Relaxed crystal structures

Mn8Sn5 (Pnma), relaxed in r2SCAN:
{"group": "Pnma", "cell": {"a": 7.703, "b": 5.598, "c": 22.254}, "sites": [["Mn", "4a", 0, 0, 0], ["Mn", "4c", 0.1582, 0.25, 0.1013], ["Mn", "4c", 0.1463, 0.25, 0.7022], ["Mn", "4c", 0.17, 0.25, 0.4937], ["Mn", "8d", 0.0294, 0.5007, 0.2032], ["Mn", "8d", 0.015, 0.4985, 0.5991], ["Sn", "4c", 0.3052, 0.25, 0.3806], ["Sn", "4c", 0.2909, 0.25, 0.8151], ["Sn", "4c", 0.3169, 0.25, 0.9901], ["Sn", "4c", 0.3665, 0.25, 0.2034], ["Sn", "4c", 0.3564, 0.25, 0.6003]]}

Mn2SnN3 (Cmc21), relaxed in r2SCAN:
{"group": "Cmc2_1", "cell": {"a": 10.225, "b": 5.748, "c": 5.327}, "sites": [["Mn", "8b", 0.1748, 0.3393, 0], ["Sn", "4a", 0, 0.8262, -0.0048], ["N", "8b", 0.1676, 0.3368, 0.3687], ["N", "4a", 0, 0.8248, 0.3861]]}

Mn3SnC (Pm-3m), relaxed in r2SCAN:
{"group": "Pm-3m", "cell": {"a": 4.091}, "sites": [["Sn", "1a", 0, 0, 0], ["C", "1b", 0.5, 0.5, 0.5], ["Mn", "3c", 0, 0.5, 0.5]]}

MnSn2 (I4/mcm), relaxed in r2SCAN:
{"group": "I4/mcm", "cell": {"a": 6.733, "c": 5.577}, "sites": [["Mn", "4a", 0, 0, 0.25], ["Sn", "8h", 0.1656, 0.6656, 0]]}

Mn3SnBi (R-3m), relaxed in r2SCAN:
{"group": "R-3m", "cell": {"a": 5.67, "c": 22.069}, "sites": [["Mn", "18h", 0.4967, 0.5033, 0.1131], ["Sn", "6c", 0, 0, 0.1124], ["Bi", "6c", 0, 0, 0.332]]}

Mn3SnSb (C2/m), relaxed in r2SCAN:
{"group": "C2/m", "cell": {"a": 9.676, "b": 5.793, "c": 7.452, "beta": 113.32}, "sites": [["Mn", "4i", 0.1033, 0, 0.3429], ["Mn", "8j", 0.1506, 0.245, 0.6861], ["Sn", "4i", 0.3926, 0, 0.6596], ["Sb", "4i", 0.1586, 0, 0.0055]]}

ScMn6Sn7 (R3m), relaxed in r2SCAN:
{"group": "R3m", "cell": {"a": 5.546, "c": 31.627}, "sites": [["Sc", "3a", 0, 0, 0], ["Mn", "9b", 0.4977, 0.5023, 0.0754], ["Mn", "9b", 0.5006, 0.4994, 0.9309], ["Sn", "3a", 0, 0, 0.3365], ["Sn", "3a", 0, 0, 0.6704], ["Sn", "3a", 0, 0, 0.0947], ["Sn", "3a", 0, 0, 0.9064], ["Sn", "3a", 0, 0, 0.8145], ["Sn", "3a", 0, 0, 0.4891], ["Sn", "3a", 0, 0, 0.191]]}

Sc3Mn18Sn19 (C2/m), relaxed in r2SCAN:
{"group": "C2/m", "cell": {"a": 9.631, "b": 5.577, "c": 28.714, "beta": 96.26}, "sites": [["Sc", "2a", 0, 0, 0], ["Sc", "4i", 0.0973, 0, 0.3123], ["Mn", "4i", 0.3789, 0, 0.5986], ["Mn", "4i", 0.4272, 0, 0.7596], ["Mn", "4i", 0.4783, 0, 0.9222], ["Mn", "8j", 0.1253, 0.2506, 0.6008], ["Mn", "8j", 0.1799, 0.2485, 0.7593], ["Mn", "8j", 0.2274, 0.2505, 0.9214], ["Sn", "2d", 0, 0.5, 0.5], ["Sn", "4i", 0.0276, 0, 0.1051], ["Sn", "4i", 0.0632, 0, 0.2101], ["Sn", "4i", 0.1331, 0, 0.4175], ["Sn", "4i", 0.1761, 0, 0.5208], ["Sn", "4i", 0.2376, 0, 0.6803], ["Sn", "4i", 0.2881, 0, 0.8409], ["Sn", "4i", 0.3305, 0, 0.0002], ["Sn", "4i", 0.3809, 0, 0.1593], ["Sn", "4i", 0.434, 0, 0.3192]]}

ScMn6Sn7 (Cm), relaxed in r2SCAN:
{"group": "Cm", "cell": {"a": 9.597, "b": 5.551, "c": 11, "beta": 106.59}, "sites": [["Sc", "2a", 0, 0, 0], ["Mn", "2a", 0.4214, 0, 0.772], ["Mn", "2a", 0.5612, 0, 0.2105], ["Mn", "4b", 0.1689, 0.2536, 0.7745], ["Mn", "4b", 0.3127, 0.2515, 0.2056], ["Sn", "2a", 0.0873, 0, 0.2807], ["Sn", "2a", 0.178, 0, 0.5566], ["Sn", "2a", 0.3292, 0, 0.9888], ["Sn", "2a", 0.5032, 0, 0.5326], ["Sn", "2a", 0.6566, 0, 0.9905], ["Sn", "2a", 0.8046, 0, 0.4271], ["Sn", "2a", 0.9032, 0, 0.716]]}

Sc3Mn18Sn19 (P6/mmm), relaxed in r2SCAN:
{"group": "P6/mmm", "cell": {"a": 5.608, "c": 29.084}, "sites": [["Sc", "1a", 0, 0, 0], ["Sc", "2e", 0, 0, 0.3034], ["Mn", "6i", 0.5, 0, 0.0774], ["Mn", "6i", 0.5, 0, 0.2396], ["Mn", "6i", 0.5, 0, 0.4022], ["Sn", "2e", 0, 0, 0.103], ["Sn", "2e", 0, 0, 0.2061], ["Sn", "2e", 0, 0, 0.4029], ["Sn", "1b", 0, 0, 0.5], ["Sn", "2c", "1/3", "2/3", 0], ["Sn", "4h", "1/3", "2/3", 0.1585], ["Sn", "4h", "1/3", "2/3", 0.3186], ["Sn", "2d", "1/3", "2/3", 0.5]]}

Sc3Mn18Sn19 (Cm), relaxed in r2SCAN:
{"group": "Cm", "cell": {"a": 9.631, "b": 5.578, "c": 30.507, "beta": 95.71}, "sites": [["Sc", "2a", 0, 0, 0], ["Sc", "2a", 0.096, 0, 0.3003], ["Sc", "2a", 0.2058, 0, 0.5951], ["Mn", "2a", 0.4748, 0, 0.9223], ["Mn", "2a", 0.5227, 0, 0.0719], ["Mn", "2a", 0.5709, 0, 0.2248], ["Mn", "2a", 0.6186, 0, 0.3734], ["Mn", "2a", 0.6875, 0, 0.5224], ["Mn", "2a", 0.7325, 0, 0.6745], ["Mn", "4b", 0.2258, 0.2489, 0.9225], ["Mn", "4b", 0.2725, 0.2501, 0.0719], ["Mn", "4b", 0.321, 0.2498, 0.2251], ["Mn", "4b", 0.3585, 0.2498, 0.3746], ["Mn", "4b", 0.4351, 0.2539, 0.5241], ["Mn", "4b", 0.4821, 0.251, 0.6739], ["Sn", "2a", 0.0309, 0, 0.0978], ["Sn", "2a", 0.0634, 0, 0.2005], ["Sn", "2a", 0.1149, 0, 0.4004], ["Sn", "2a", 0.1797, 0, 0.4962], ["Sn", "2a", 0.2391, 0, 0.6953], ["Sn", "2a", 0.2836, 0, 0.8421], ["Sn", "2a", 0.3326, 0, 0.9977], ["Sn", "2a", 0.3802, 0, 0.1485], ["Sn", "2a", 0.4264, 0, 0.2994], ["Sn", "2a", 0.4769, 0, 0.448], ["Sn", "2a", 0.5427, 0, 0.5989], ["Sn", "2a", 0.5882, 0, 0.7507], ["Sn", "2a", 0.6187, 0, 0.8459], ["Sn", "2a", 0.6657, 0, 0.9973], ["Sn", "2a", 0.7132, 0, 0.1485], ["Sn", "2a", 0.7627, 0, 0.2988], ["Sn", "2a", 0.8738, 0, 0.5987], ["Sn", "2a", 0.9239, 0, 0.7542], ["Sn", "2a", 0.9686, 0, 0.9005]]}
